Relaxed structures: In0.125Ga0.875N/In0.25Ga0.75N on GaN(10−10)

Each layer is strained to the substrate's lattice, and an alloy is one quasirandom cell.

A superlattice of the two layers (Ga52In12N64), relaxed in r2SCAN:
128
Lattice="10.362 0 0 0 6.364 0 0 0 22.8568" pbc="T T T"
N 0.566 1.705 0.838
Ga 3.907 1.609 0.899
N 5.869 1.621 0.924
Ga 9.012 1.617 0.895
N 0.614 4.67 0.858
Ga 9.063 4.749 0.919
Ga 3.865 4.764 0.939
N 5.797 4.768 1.114
N 3.336 0.022 1.772
In 1.241 0.02 1.866
Ga 6.501 0.025 1.906
N 8.461 0.001 1.865
Ga 1.279 3.175 1.861
N 3.239 3.171 1.897
N 8.398 3.185 1.891
Ga 6.455 3.175 1.956
N 0.646 3.181 3.727
Ga 9.064 3.182 3.745
In 3.912 0.005 3.773
N 6.021 0.018 3.782
Ga 9.018 0.002 3.775
Ga 3.847 3.179 3.78
N 5.811 3.172 3.796
N 0.598 0.002 3.861
Ga 1.239 1.6 4.727
Ga 6.507 1.616 4.74
N 8.439 1.613 4.718
Ga 1.24 4.765 4.721
Ga 6.501 4.756 4.716
N 8.435 4.754 4.712
N 3.175 1.682 4.788
N 3.179 4.684 4.78
N 0.585 1.488 6.53
N 0.584 4.875 6.525
Ga 3.905 1.585 6.576
N 5.86 1.589 6.575
Ga 9.031 1.57 6.584
Ga 3.906 4.779 6.572
N 5.862 4.776 6.563
Ga 9.028 4.794 6.58
N 3.355 3.183 7.444
Ga 6.462 0 7.52
In 1.255 3.183 7.545
Ga 6.509 3.182 7.51
N 8.465 3.182 7.543
Ga 1.282 6.363 7.525
N 3.249 6.363 7.542
N 8.402 6.363 7.559
N 5.817 0 9.354
In 3.926 3.181 9.447
N 6.035 3.177 9.393
Ga 9.02 3.179 9.448
N 0.647 6.363 9.392
Ga 3.856 6.363 9.423
Ga 9.066 6.363 9.411
N 0.599 3.179 9.537
Ga 6.506 1.546 10.33
Ga 6.51 4.812 10.312
N 3.178 1.494 10.438
Ga 1.246 1.577 10.392
N 8.442 1.567 10.396
Ga 1.243 4.783 10.388
N 8.443 4.792 10.391
N 3.173 4.868 10.433
N 5.817 1.49 12.139
N 5.809 4.867 12.101
Ga 3.879 1.573 12.237
N 0.614 1.685 12.204
N 0.614 4.673 12.2
Ga 3.877 4.786 12.228
Ga 9.062 1.599 12.26
Ga 9.064 4.756 12.256
Ga 6.507 6.34 13.136
N 3.332 6.36 13.139
Ga 1.291 3.18 13.212
N 3.264 3.181 13.232
In 6.439 3.195 13.198
In 1.243 6.359 13.248
N 8.475 6.358 13.236
N 8.549 3.179 13.272
N 6 6.259 15.004
N 0.709 3.184 15.112
Ga 9.136 3.187 15.137
In 3.897 6.342 15.14
Ga 3.783 3.195 15.162
N 5.7 3.291 15.153
Ga 9.05 6.344 15.151
N 0.624 6.352 15.25
Ga 1.25 1.589 16.13
In 6.492 1.613 16.109
N 8.597 1.601 16.127
N 8.445 4.744 16.121
Ga 1.248 4.766 16.139
Ga 6.498 4.751 16.089
N 3.19 1.663 16.186
N 3.163 4.693 16.203
N 5.83 4.696 17.922
N 0.597 4.876 17.945
N 0.644 1.49 17.958
Ga 3.84 1.598 18.018
Ga 9.095 1.57 18.018
Ga 3.885 4.764 17.992
Ga 9.048 4.784 18
N 5.756 1.672 18.059
N 3.316 3.197 18.898
In 1.232 3.195 19.001
Ga 6.501 3.181 18.959
N 8.473 3.176 18.986
Ga 1.29 6.356 18.977
N 3.258 6.351 19.016
N 8.549 6.362 19.027
In 6.436 6.355 19.075
N 5.992 3.109 20.825
N 0.707 0.004 20.876
Ga 9.132 0.008 20.898
In 3.885 3.169 20.896
Ga 9.042 3.171 20.907
Ga 3.772 0.015 20.95
N 5.69 0.106 21.032
N 0.617 3.177 21.004
Ga 1.24 1.593 21.898
Ga 6.494 1.6 21.908
N 8.435 1.569 21.868
Ga 1.244 4.771 21.896
N 8.584 4.79 21.88
N 3.159 1.524 21.972
N 3.19 4.844 21.968
In 6.483 4.789 21.98
